Relaxed crystal structures

AsSCl (Pnma), relaxed in r2SCAN+rVV10:
{"group": "Pnma", "cell": {"a": 7.832, "b": 3.619, "c": 9.404}, "sites": [["As", "4c", 0.1006, 0.25, 0.134], ["S", "4c", 0.3315, 0.25, 0.4621], ["Cl", "4c", 0.0258, 0.25, 0.6898]]}
